Relaxed structures: amorphous SiO2/HfO2 with an oxide layer of 50% P and 50% Sn

Each slab has the added oxide between SiO2 below and HfO2 above. Learned potentials melted, quenched and relaxed it. DFT then relaxed only its middle, for up to 12 steps.

A slab (Hf24O114P4Si24Sn4), relaxed in r2SCAN:
170
Lattice="10.5 0 0 0 10.5 0 0 0 30" pbc="T T F"
O 1.498 8.148 5.309
O 4.139 8.991 5.438
O 9.318 9.075 5.41
O 3.448 6.298 5.729
O 6.758 9.815 5.678
Si 2.994 7.885 5.912
Si 0.307 8.926 6.1
O 0.81 10.486 6.203
Si 8.231 9.89 6.337
Si 5.265 9.789 6.364
O 5.073 0.924 6.539
O 8.931 0.849 6.728
O 4.364 3.748 6.769
O 0.397 2.699 6.981
Si 3.603 5.219 6.989
Si 0.012 1.104 7.091
Si 4.455 2.186 7.376
O 2.082 4.79 7.42
O 2.825 8.132 7.519
O 10.45 8.149 7.518
O 2.952 1.601 7.574
O 5.263 8.869 7.742
O 8.076 9.159 7.77
Si 1.056 3.74 8.089
O 4.382 6.175 8.097
O 8.307 6.559 8.189
Si 9.045 8.014 8.348
Si 4.171 7.804 8.378
O 0.596 0.721 8.589
O 5.297 2.321 8.775
Si 2.056 1.378 8.907
O 6.665 4.502 8.89
O 10.365 4.466 8.896
O 1.808 2.92 9.327
Si 7.533 5.749 9.406
Si 5.747 3.503 9.796
O 9.328 8.702 9.806
O 2.782 0.321 9.932
O 4.052 8.345 9.887
O 4.421 4.284 10.303
O 10.445 6.565 10.309
Si 10.032 4.994 10.351
O 2.281 5.867 10.445
O 6.761 6.825 10.37
O 8.455 4.953 10.455
Si 3.098 9.399 10.69
O 1.744 8.51 10.883
O 6.528 2.989 11.14
Si 1.286 6.984 11.107
Si 9.113 9.413 11.226
Si 3.355 4.988 11.268
O 9.716 0.393 11.488
O 0.121 4.117 11.531
O 7.553 9.062 11.6
Si 7.264 7.474 11.788
O 3.834 9.729 12.105
O 2.649 3.874 12.207
O 3.945 6.184 12.182
O 8.546 6.666 12.402
O 9.939 8.716 12.427
O 1.004 1.868 12.568
Si 1.132 3.452 12.572
O 0.86 6.668 12.671
Si 6.5 3.226 12.756
Si 0.06 0.58 12.923
O 6.144 7.319 12.942
O 5.695 4.612 13.041
Si 9.895 7.272 13.129
Si 5.146 6.095 13.233
O 5.542 1.962 13.292
O 1.241 10.036 13.431
O 7.769 3.252 13.721
Sn 3.084 10.174 13.845
O 0.719 4.013 14.028
O 9.546 0.699 14.144
O 3.582 1.428 14.667
O 4.481 6.434 14.675
O 9.62 7.324 14.687
P 5.113 1.779 14.785
O 3.6 8.742 15.131
O 5.74 0.528 15.385
P 0.364 3.755 15.523
O 7.079 5.678 15.481
O 5.452 3.026 15.576
Sn 7.546 3.803 15.695
P 4.49 7.607 15.692
O 9.523 4.405 15.786
Hf 8.003 7.414 15.822
O 0.456 2.289 15.861
O 5.906 8.141 15.945
Hf 9.604 0.647 16.153
O 1.466 4.564 16.234
O 8.113 9.63 16.283
O 0.569 9.712 16.349
O 8.182 2.129 16.588
O 3.889 6.954 16.921
O 1.279 7.476 17.157
Hf 6.408 10.269 17.192
Hf 2.33 5.721 17.523
O 8.671 6.963 17.5
P 1.04 8.919 17.566
O 4.831 9.383 18.126
O 9.878 0.934 18.235
O 2.229 9.635 18.19
O 7.214 3.998 18.346
O 6.841 1.101 18.608
O 3.21 4.149 18.614
Hf 8.655 2.551 18.748
O 10.219 3.743 18.664
O 10.431 8.981 18.693
O 7.217 9.08 18.769
O 5.047 5.885 19.183
O 1.65 5.994 19.343
Sn 8.78 7.83 19.256
Sn 5.482 7.853 19.282
O 4.386 1.1 19.872
O 1.725 1.3 20.011
Hf 3.22 2.647 19.983
Hf 6.71 4.851 20.044
O 7.131 6.83 19.969
O 3.567 7.703 19.997
Hf 3.283 9.876 19.96
Hf 0.036 0.174 20.151
Hf 0 4.862 20.245
O 9.824 6.611 20.247
Hf 7.104 0.067 20.326
Hf 3.376 5.67 20.353
O 8.733 1.339 20.468
O 8.544 4.027 20.701
O 8.734 9.305 20.739
O 4.913 3.949 20.77
O 5.371 9.307 20.773
O 1.527 9.355 20.83
O 1.86 4.026 20.876
O 3.408 5.24 22.434
O 6.889 5.242 22.436
O 10.408 5.244 22.431
O 3.391 10.487 22.431
O 6.911 10.489 22.436
O 10.406 10.494 22.436
O 3.401 2.71 22.617
O 6.896 2.716 22.623
O 10.402 2.721 22.634
O 3.404 7.963 22.625
O 6.908 7.967 22.633
O 10.406 7.967 22.623
Hf 1.654 3.834 22.915
Hf 5.146 3.836 22.919
Hf 8.649 3.832 22.916
Hf 1.655 9.084 22.917
Hf 5.154 9.078 22.915
Hf 8.658 9.085 22.922
Hf 3.398 1.247 24.012
Hf 6.899 1.25 24.014
Hf 10.402 1.248 24.02
Hf 3.403 6.496 24.018
Hf 6.903 6.496 24.02
Hf 10.406 6.5 24.014
O 1.656 2.398 24.443
O 5.146 2.396 24.443
O 8.645 2.397 24.442
O 1.656 5.207 24.386
O 5.149 5.204 24.397
O 8.651 5.206 24.382
O 1.653 7.648 24.444
O 5.153 7.646 24.445
O 8.659 7.646 24.446
O 1.65 10.456 24.392
O 5.149 10.456 24.378
O 8.656 10.457 24.394

A slab (Hf24O114P4Si24Sn4), relaxed in r2SCAN:
170
Lattice="10.5 0 0 0 10.5 0 0 0 30" pbc="T T F"
O 9.98 6.447 5.196
O 8.835 9.25 5.217
O 1.002 4.284 5.542
O 8.344 1.584 5.623
Si 9.176 7.733 5.834
O 8.813 4.104 5.938
O 4.013 0.08 5.998
O 3.7 4.014 5.96
Si 10.143 5.045 6.036
O 7.734 7.048 6.027
O 5.351 8.254 5.99
Si 8.335 0.041 6.146
O 2.123 1.965 6.063
O 6.27 3.27 6.208
Si 2.203 3.553 6.368
O 1.362 9.98 6.422
Si 7.845 2.907 6.459
O 6.756 10.362 6.485
Si 2.582 0.539 6.65
O 5.545 5.747 6.578
Si 5.262 9.753 6.614
Si 6.294 7.138 6.708
Si 5.084 4.227 6.776
O 10.095 8.07 7.131
O 9.394 0.018 7.401
Si 0.196 9.522 7.487
O 10.331 5.324 7.639
O 1.98 3.914 7.956
O 7.871 2.614 8.074
O 2.798 0.661 8.249
O 4.989 9.603 8.201
O 4.756 4.007 8.345
O 6.611 7.559 8.255
Si 0.583 4.335 8.685
O 10.26 2.956 8.858
O 0.914 9.46 8.935
Si 5.754 8.542 9.217
Si 8.746 2.81 9.372
Si 2.102 10.392 9.527
O 4.61 7.58 9.835
Si 4.417 3.535 9.866
O 0.773 5.209 10.031
O 8.677 1.478 10.266
O 5.375 2.245 10.315
O 8.193 4.069 10.257
O 6.606 9.261 10.434
O 1.43 0.966 10.497
O 2.958 3.067 10.468
O 3.098 9.533 10.451
O 4.895 4.784 10.778
Si 3.751 8.183 11.057
Si 1.807 2.258 11.365
O 0.43 3.131 11.431
Si 0.528 4.744 11.569
O 2.669 7.168 11.629
Si 8.529 1.462 11.847
Si 5.503 1.857 11.876
Si 8.259 4.4 11.864
O 6.938 0.977 12.101
O 9.592 5.273 12.135
O 9.472 0.222 12.317
Si 5.342 4.749 12.333
O 4.774 8.388 12.305
O 4.562 0.652 12.387
O 6.931 5.176 12.395
Sn 6.354 9.517 12.418
O 8.441 2.912 12.555
O 1.749 5.012 12.552
O 5.388 3.166 12.789
O 2.149 1.968 12.878
Si 2.749 6.223 12.95
O 4.269 5.61 13.165
O 2.757 9.894 13.823
P 9.58 10.178 13.834
Si 4.158 0.226 13.991
O 0.01 8.98 14.007
O 8.077 9.743 13.996
O 2.117 6.949 14.197
O 5.601 9.95 14.266
O 10.174 0.908 14.514
Sn 1.733 1.342 14.744
O 3.756 1.471 14.892
Sn 1.808 8.65 15.096
O 1.206 2.964 15.727
O 6.994 7.781 15.835
O 3.823 8.195 15.986
Sn 6.768 9.741 16.097
O 1.63 10.413 16.26
O 8.484 0.015 16.543
O 3.351 4.034 16.537
O 5.869 5.653 16.486
O 5.211 0.227 16.71
P 7.003 6.606 16.818
P 1.973 3.529 16.936
O 8.347 5.876 16.886
O 1.609 7.623 16.86
P 3.12 7.72 17.233
O 1.128 4.654 17.522
Hf 4.819 4.582 17.937
O 3.502 6.389 17.89
O 2.124 2.41 18.026
O 6.873 7.081 18.322
O 6.822 9.565 18.346
Hf 1.471 0.27 18.425
O 4.781 2.659 18.357
O 3.242 8.757 18.367
O 10.405 9.413 18.351
Hf 8.685 0.143 18.54
Hf 5.341 0.657 18.614
O 10.296 1.456 18.621
O 7.178 1.622 18.689
Hf 8.507 5.757 18.984
O 10.364 6.595 19
O 6.564 4.611 19.091
Hf 1.775 5.695 19.217
O 3.372 0.586 19.263
O 3.583 4.602 19.535
O 8.888 4.032 19.794
Hf 3.296 2.651 20.027
Hf 7.012 2.954 20.147
Hf 10.417 8.35 20.105
Hf 6.723 8.369 20.1
Hf 10.375 2.73 20.221
O 8.623 9.406 20.196
O 1.516 9.621 20.226
O 1.228 4.207 20.279
O 5.314 9.87 20.333
Hf 3.509 8.962 20.407
O 8.324 6.914 20.609
O 1.778 7.147 20.628
O 4.99 7.369 20.601
O 1.586 1.686 20.681
O 8.623 1.722 20.74
O 5.169 2.04 20.696
O 3.337 2.977 22.305
O 6.842 2.982 22.307
O 10.339 2.979 22.301
O 3.353 8.231 22.312
O 6.848 8.233 22.317
O 10.344 8.228 22.314
O 3.344 0.455 22.502
O 6.844 0.459 22.508
O 10.344 0.454 22.495
O 3.344 5.708 22.499
O 6.843 5.709 22.506
O 10.344 5.707 22.5
Hf 1.593 1.573 22.786
Hf 5.093 1.573 22.793
Hf 8.595 1.574 22.789
Hf 1.595 6.824 22.794
Hf 5.095 6.825 22.799
Hf 8.595 6.827 22.799
Hf 3.34 4.238 23.886
Hf 6.842 4.238 23.891
Hf 10.341 4.237 23.884
Hf 3.345 9.489 23.893
Hf 6.845 9.491 23.898
Hf 10.346 9.491 23.892
O 1.592 0.141 24.317
O 5.092 0.141 24.322
O 8.599 0.142 24.319
O 1.59 2.948 24.255
O 5.091 2.948 24.26
O 8.593 2.949 24.258
O 1.593 5.387 24.315
O 5.09 5.387 24.322
O 8.595 5.388 24.319
O 1.597 8.199 24.263
O 5.096 8.201 24.268
O 8.596 8.2 24.271

A slab (Hf24O114P4Si24Sn4), relaxed in r2SCAN:
170
Lattice="10.5 0 0 0 10.5 0 0 0 30" pbc="T T F"
O 6.786 10.088 5.404
O 1.712 0.873 5.533
O 9.535 0.22 5.609
O 4.285 0.281 5.597
O 4.627 8.132 5.663
O 4.343 5.45 5.911
O 7.779 2.079 5.963
O 3.583 2.873 5.956
O 2.183 6.984 5.979
Si 5.308 9.598 6.015
Si 8.001 0.454 6.142
Si 3.167 1.306 6.165
Si 0.483 0.132 6.344
O 9.868 6.897 6.288
Si 3.774 6.914 6.375
O 8.024 4.979 6.555
O 0.832 9.074 6.617
Si 4.42 4.039 6.739
Si 0.841 7.464 6.767
Si 7.532 3.424 6.887
O 5.934 3.531 6.946
Si 8.569 6.41 7.178
O 7.524 7.674 7.42
O 5.565 9.463 7.612
O 7.997 10.326 7.671
O 0.487 0.898 7.791
O 3.092 1.121 7.77
O 3.866 6.94 8.02
O 8.294 2.97 8.239
Si 7.041 9.083 8.173
O 3.903 4.361 8.253
O 1.005 6.893 8.291
Si 1.804 0.98 8.736
O 9.058 6.115 8.688
O 0.078 4.193 9.083
Si 3.947 5.738 9.126
Si 0.059 5.848 9.174
O 2.044 9.97 9.341
Si 9.247 3.3 9.523
O 7.454 9.044 9.718
O 1.654 1.932 10.056
O 2.7 5.791 10.147
O 5.244 5.785 10.053
O 9.65 1.896 10.267
O 8.521 4.112 10.716
O 0.247 6.292 10.72
Si 2.104 9.689 10.922
O 5.505 8.213 11.016
Si 0.464 1.504 11.119
Si 1.766 6.547 11.237
O 2.097 8.124 11.25
Si 6.815 9.166 11.193
Si 5.68 6.657 11.337
O 6.16 0.117 11.444
O 7.273 6.297 11.423
O 0.757 10.456 11.509
O 3.402 10.383 11.574
Si 7.676 4.771 11.901
O 6.327 3.941 12.136
Si 4.791 0.341 12.29
O 7.832 8.751 12.38
O 4.7 1.906 12.538
O 0.359 2.255 12.589
O 1.948 5.861 12.677
O 5.055 6.503 12.789
Si 5.398 3.169 13.268
O 8.466 5.218 13.271
Sn 8.562 7.249 13.421
O 10.459 7.878 13.433
O 4.892 9.927 13.633
O 4.096 4.043 13.67
Sn 3.541 5.899 13.816
P 0.058 2.183 14.116
O 2.692 7.965 14.073
O 9.176 2.619 14.448
O 6.421 2.789 14.431
O 0.126 0.617 14.484
Si 1.111 7.729 14.518
O 1.174 2.925 14.819
Sn 3.413 9.757 14.865
O 3.145 1.106 15.3
O 1.081 6.338 15.328
O 8.282 7.364 15.299
O 1.193 9.165 15.479
Hf 7.739 3.791 15.583
O 6.124 5.106 15.731
O 3.824 6.058 15.783
P 0.142 10.312 15.873
O 9.359 4.925 16.024
O 9.374 9.701 16.279
Sn 2.448 2.577 16.401
O 4.135 3.628 16.358
P 4.775 5.035 16.454
Si 0.225 5.559 16.518
O 3.981 8.94 16.523
O 6.194 7.938 16.778
O 0.87 0.73 16.86
O 5.993 -0.001 16.967
O 1.185 4.295 17.09
P 5.36 9.13 17.182
Hf 8.15 7.602 17.259
O 7.422 3.235 17.386
O 10.377 6.856 17.512
O 4.977 5.335 17.939
O 2.676 2.201 18.415
O 7.689 6.034 18.477
O 7.84 9.131 18.561
O 5.107 9.174 18.712
O 2.379 9.167 18.825
Hf 6.429 4.11 18.917
O 5.623 2.219 19.049
O 2.155 5.896 18.966
Hf 6.337 0.365 19.123
Hf 1.205 0.563 19.056
Hf 1.053 3.873 19.179
Hf 1.043 7.625 19.179
O 0.123 2.142 19.278
O 10.418 9.619 19.325
O 10.096 4.916 19.669
Hf 3.879 2.258 20.346
O 4.747 4.145 20.262
Hf 3.588 5.792 20.377
Hf 8.564 5.905 20.367
O 4.705 7.357 20.408
O 9.979 7.437 20.375
Hf 3.73 9.069 20.358
Hf 8.741 9.142 20.379
O 4.805 0.379 20.478
O 7.4 4.253 20.638
O 7.569 0.32 20.668
O 2.296 0.673 20.733
O 2.295 3.848 20.773
O 2.206 7.592 20.874
O 7.502 7.601 20.875
O 3.445 2.281 22.467
O 8.696 2.277 22.463
O 3.446 5.78 22.466
O 8.694 5.776 22.464
O 3.445 9.278 22.466
O 8.694 9.276 22.464
O 0.917 2.277 22.663
O 6.167 2.277 22.661
O 0.917 5.779 22.661
O 6.166 5.777 22.659
O 0.917 9.279 22.662
O 6.166 9.277 22.66
Hf 7.279 0.527 22.946
Hf 7.28 4.027 22.946
Hf 2.031 7.529 22.949
Hf 7.279 7.528 22.947
Hf 2.029 0.528 22.95
Hf 2.03 4.03 22.95
Hf 9.942 2.277 24.05
Hf 4.693 5.776 24.05
Hf 9.942 5.776 24.049
Hf 4.694 2.277 24.051
Hf 4.693 9.276 24.051
Hf 9.943 9.276 24.051
O 3.396 0.53 24.424
O 8.645 0.53 24.422
O 3.396 4.034 24.426
O 8.646 4.029 24.422
O 3.396 7.53 24.425
O 8.645 7.528 24.422
O 0.588 0.526 24.474
O 5.838 0.527 24.473
O 0.586 4.027 24.472
O 5.838 4.026 24.472
O 0.588 7.527 24.474
O 5.839 7.526 24.47

A slab (Hf24O114P4Si24Sn4), relaxed in r2SCAN:
170
Lattice="10.5 0 0 0 10.5 0 0 0 30" pbc="T T F"
O 7.376 3.233 5.002
O 6.539 0.26 5.41
Si 7.037 1.801 5.787
O 9.09 5.178 5.902
Si 7.638 4.477 6.043
O 6.461 5.6 5.956
O 8.537 1.467 6.315
O 4.227 7.091 6.416
O 10.352 9.984 6.372
O 5.668 2.308 6.527
O 6.605 8.215 6.475
O 0.634 2.072 6.595
O 10.481 7.232 6.63
Si 6.073 9.755 6.627
Si 5.798 6.813 6.785
O 4.453 9.65 6.764
Si 9.944 0.983 6.902
O 2.06 8.692 6.897
O 3.15 3.108 6.992
O 0.946 4.693 7.004
Si 10.15 5.696 7.028
Si 0.469 8.68 7.147
Si 3.575 8.362 7.234
Si 1.544 3.213 7.333
O 7.687 3.846 7.541
Si 4.573 2.698 7.653
O 6.627 10.364 8.043
O 5.784 6.479 8.393
O 9.738 0.863 8.502
O 9.519 5.755 8.521
O 4.537 1.378 8.609
O 5.279 3.87 8.568
O 0.088 8.867 8.73
O 3.736 7.984 8.823
O 1.504 2.949 8.921
Si 6.876 3.673 8.926
Si 5.978 0.838 9.174
O 6.954 2.114 9.393
Si 10.417 10.281 9.5
Si 4.871 7.12 9.623
O 1.39 0.389 9.783
O 7.712 4.492 10.028
Si 8.941 5.561 10.006
Si 1.378 1.966 10.194
O 5.93 0.004 10.503
O 4.26 5.877 10.471
O 8.245 6.906 10.549
O 5.514 8.037 10.821
O 9.568 10.335 10.872
O 2.785 2.109 10.956
O 10.465 2.234 11.036
O 10.185 5.259 11.026
Si 6.218 9.319 11.548
O 2.059 6.337 11.732
Si 9.468 1.153 11.849
Si 3.504 5.641 11.871
O 7.732 8.93 11.927
Si 8.597 7.59 11.982
O 10.241 7.688 12.016
Si 0.49 6.23 12.089
O 7.88 1.355 12.244
Si 3.538 2.512 12.309
O 3.435 4.121 12.338
O 5.091 2.059 12.377
O 5.817 10.129 12.914
Si 6.368 1.188 13.01
O 4.355 6.318 13.125
O 10.397 0.915 13.187
O 8.154 6.752 13.298
O 2.539 1.929 13.469
O 0.384 5.647 13.594
O 8.443 3.669 13.844
Si 1.161 1.365 14.067
O 5.714 4.46 14.215
Sn 9.105 5.4 14.374
P 4.862 5.679 14.453
O 6.514 1.606 14.555
O 1.706 10.468 14.801
O 0.633 2.524 15.1
O 5.537 6.82 15.249
Sn 7.136 3.313 15.304
O 3.652 5.327 15.417
O 7.817 5.282 16.005
O 10.287 4.656 16.198
P 1.313 9.89 16.183
P 10.31 3.1 16.295
O 8.873 2.585 16.353
O 1.475 8.39 16.384
O 10.373 10.332 16.386
Sn 4.375 6.492 16.916
O 5.936 3.207 16.999
O 7.103 9.531 17.131
O 2.341 10.46 17.203
O 4.052 8.428 17.4
O 0.597 2.682 17.531
O 9.248 7.598 17.684
Hf 8.765 5.652 17.79
Hf 8.958 9.739 17.754
O 5.871 6.686 18.246
Hf 5.801 8.79 18.357
P 6.189 3.336 18.525
O 3.204 6.249 18.534
Hf 2.054 8.05 18.461
Sn 3.1 1.186 18.601
O 9.065 1.041 18.709
O 7.386 4.292 18.731
O 4.655 0.016 19.032
O 0.278 9.222 18.996
O 9.87 4.548 19.133
O 6.484 2.019 19.203
O 4.977 4.077 19.169
O 1.364 1.04 19.446
Hf 10.373 2.56 19.492
O 0.878 6.769 19.467
O 8.134 6.437 19.615
O 8.048 9.348 19.653
Hf 9.581 7.774 19.989
Hf 4.799 6.039 20.127
O 2.685 8.96 20.099
O 5.23 8.11 20.315
Hf 7.987 0.872 20.443
O 1.435 3.443 20.387
O 8.633 2.861 20.671
Hf 8.187 4.813 20.838
Hf 1.24 5.273 20.83
Hf 1.074 10.049 20.95
Hf 4.526 9.885 21.047
O 9.951 0.836 21.279
O 6.345 5.603 21.331
O 3.095 5.962 21.289
O 6.232 0.484 21.39
O 2.941 0.55 21.476
O 9.86 5.887 21.451
O 10.31 8.615 21.529
O 1.176 4.697 23.08
O 4.67 4.698 23.078
O 8.173 4.703 23.074
O 1.17 9.949 23.076
O 4.679 9.95 23.075
O 8.169 9.951 23.077
O 1.172 1.974 23.276
O 4.675 1.974 23.27
O 8.173 1.979 23.261
O 1.175 7.223 23.272
O 4.673 7.226 23.268
O 8.172 7.226 23.269
Hf 2.922 0.861 23.559
Hf 6.425 0.858 23.559
Hf 9.92 0.861 23.56
Hf 2.923 6.109 23.564
Hf 6.422 6.11 23.559
Hf 9.922 6.112 23.559
Hf 1.173 3.447 24.664
Hf 4.675 3.443 24.661
Hf 8.173 3.445 24.656
Hf 1.173 8.695 24.66
Hf 4.674 8.695 24.659
Hf 8.172 8.695 24.66
O 2.922 4.737 25.038
O 6.421 4.736 25.029
O 9.921 4.739 25.031
O 2.923 9.988 25.028
O 6.422 9.987 25.035
O 9.918 9.988 25.032
O 2.924 2.296 25.087
O 6.427 2.294 25.084
O 9.918 2.297 25.087
O 2.924 7.547 25.087
O 6.421 7.544 25.086
O 9.922 7.547 25.085

A slab (Hf24O114P4Si24Sn4), relaxed in r2SCAN:
170
Lattice="10.5 0 0 0 10.5 0 0 0 30" pbc="T T F"
O 6.931 1.698 5.242
O 6.355 4.455 5.472
O 7.755 9.486 5.466
O 8.863 3.273 5.591
O 6.727 7.056 5.741
O 9.401 7.14 5.829
Si 7.271 3.165 5.886
Si 6.895 0.259 6.044
O 5.298 10.439 6.046
O 0.881 2.665 6.079
Si 8.002 7.991 6.128
O 4.234 6.1 6.156
Si 5.842 5.8 6.287
O 1.516 6.285 6.295
O 3.029 1.208 6.664
Si 10.006 3.238 6.728
O 3.01 3.944 6.686
Si 10.464 6.344 6.835
Si 2.876 5.554 6.88
Si 2.219 2.569 6.998
Si 4.367 0.51 7.249
O 10.113 4.796 7.174
O 7.133 3.147 7.499
O 7.339 0.576 7.602
O 8.03 8.326 7.713
O 6.109 5.636 7.874
O 9.803 2.257 8.047
O 5.075 1.674 8.152
O 4.183 9.731 8.211
O 10.271 7.116 8.259
Si 6.678 1.872 8.369
O 2.779 5.827 8.479
O 1.797 2.549 8.578
Si 8.895 7.682 8.917
O 5.85 7.863 9.088
Si 0.363 2.223 9.303
Si 6.425 6.377 9.274
O 8.025 6.448 9.498
Si 4.675 8.873 9.49
O 7.277 1.802 9.827
Si 2.728 6.46 9.982
O 3.49 7.897 10.041
O 0.719 0.878 10.135
O 9.133 8.787 10.064
O 10.219 3.201 10.437
O 5.258 3.214 10.647
O 5.835 5.721 10.623
O 1.252 6.791 10.593
O 5.342 9.897 10.555
O 3.35 5.271 10.929
Si 6.636 2.491 11.131
Si 4.812 4.653 11.293
O 7.732 3.611 11.531
O 9.694 5.459 11.491
Si 9.316 3.909 11.586
Si 0.91 0.516 11.708
Si 9.048 9.06 11.666
Si 0.267 6.58 11.854
Si 6.071 10.182 11.984
O 2.369 10.327 11.968
O 7.488 9.339 12.098
O 10.019 10.278 12.084
O 6.404 1.272 12.156
O 9.836 7.802 12.35
O 0.977 1.766 12.726
O 4.9 4.298 12.869
O 4.868 9.853 13.04
O 9.678 3.536 13.118
O 1.328 6.185 13.06
Si 3.382 0.028 13.266
O 3.65 1.608 13.62
Si 0.386 2.774 13.811
O 1.681 3.877 13.963
P 1.799 5.453 14.335
Hf 3.937 3.409 14.356
O 2.641 9.795 14.493
O 3.287 5.451 14.576
O 7.945 1.021 15.013
O 0.079 2.308 15.277
O 0.947 5.883 15.47
O 5.413 2.891 15.7
O 2.975 2.612 16.264
P 7.688 1.102 16.444
Hf 2.244 9.345 16.362
O 7.387 5.651 16.529
O 2.794 7.402 16.626
O 6.298 0.417 16.907
Sn 4.483 1.379 16.932
O 9.534 6.739 16.919
O 7.421 8.113 16.92
O 1.224 0.504 16.974
Sn 1.061 2.515 16.976
O 7.731 2.524 17.112
Sn 6.439 4.033 17.062
O 3.812 10.089 17.242
P 8.1 6.78 17.341
O 8.569 0.19 17.393
O 4.724 4.995 17.403
O 0.419 4.352 17.482
O 0.636 8.662 17.503
Hf 0.967 6.495 17.551
Hf 4.011 6.918 18.149
Hf 10.389 10.382 18.423
O 10.324 1.992 18.532
O 2.53 5.451 18.459
Sn 7.118 9.378 18.472
O 4.779 2.18 18.716
O 7.947 6.622 18.859
O 5.579 8.054 18.931
O 2.15 2.933 19.072
O 6.318 4.116 19.106
O 2.579 7.958 19.116
Hf 3.881 4.086 19.161
O 9.013 9.051 19.322
Hf 0.128 3.963 19.455
O 0.032 6.048 19.52
O 8.688 3.951 19.718
O 6.534 0.159 19.818
O 1.21 0.098 19.996
O 4.493 5.813 19.988
P 7.308 4.136 20.287
Hf 9.264 7.39 20.538
Hf 5.358 1.363 20.727
Hf 2.331 8.977 20.706
O 3.646 0.318 20.83
Hf 2.123 1.774 20.758
Hf 5.738 7.109 20.834
O 6.961 2.903 21.14
O 3.906 2.976 21.074
O 7.18 5.43 21.067
O 0.623 3.062 21.215
O 7.457 8.103 21.232
O 0.452 8.276 21.216
O 4.101 8.225 21.329
O 2.179 1.685 22.897
O 5.682 1.685 22.896
O 9.177 1.679 22.894
O 2.173 6.934 22.894
O 5.68 6.936 22.892
O 9.182 6.929 22.892
O 2.18 4.21 23.085
O 5.679 4.212 23.082
O 9.179 4.205 23.088
O 2.179 9.46 23.086
O 5.679 9.462 23.083
O 9.181 9.456 23.085
Hf 0.429 3.091 23.377
Hf 3.929 3.095 23.377
Hf 7.428 3.092 23.378
Hf 0.429 8.34 23.378
Hf 3.928 8.346 23.375
Hf 7.428 8.343 23.373
Hf 2.179 0.427 24.478
Hf 5.68 0.428 24.477
Hf 9.179 0.425 24.477
Hf 2.179 5.678 24.476
Hf 5.679 5.679 24.473
Hf 9.179 5.677 24.477
O 0.427 1.717 24.849
O 3.929 1.719 24.848
O 3.927 6.97 24.844
O 7.428 6.97 24.844
O 7.43 1.719 24.852
O 0.43 4.526 24.903
O 3.93 4.529 24.903
O 7.426 4.529 24.903
O 0.426 6.967 24.853
O 0.43 9.776 24.904
O 3.93 9.777 24.904
O 7.428 9.777 24.9
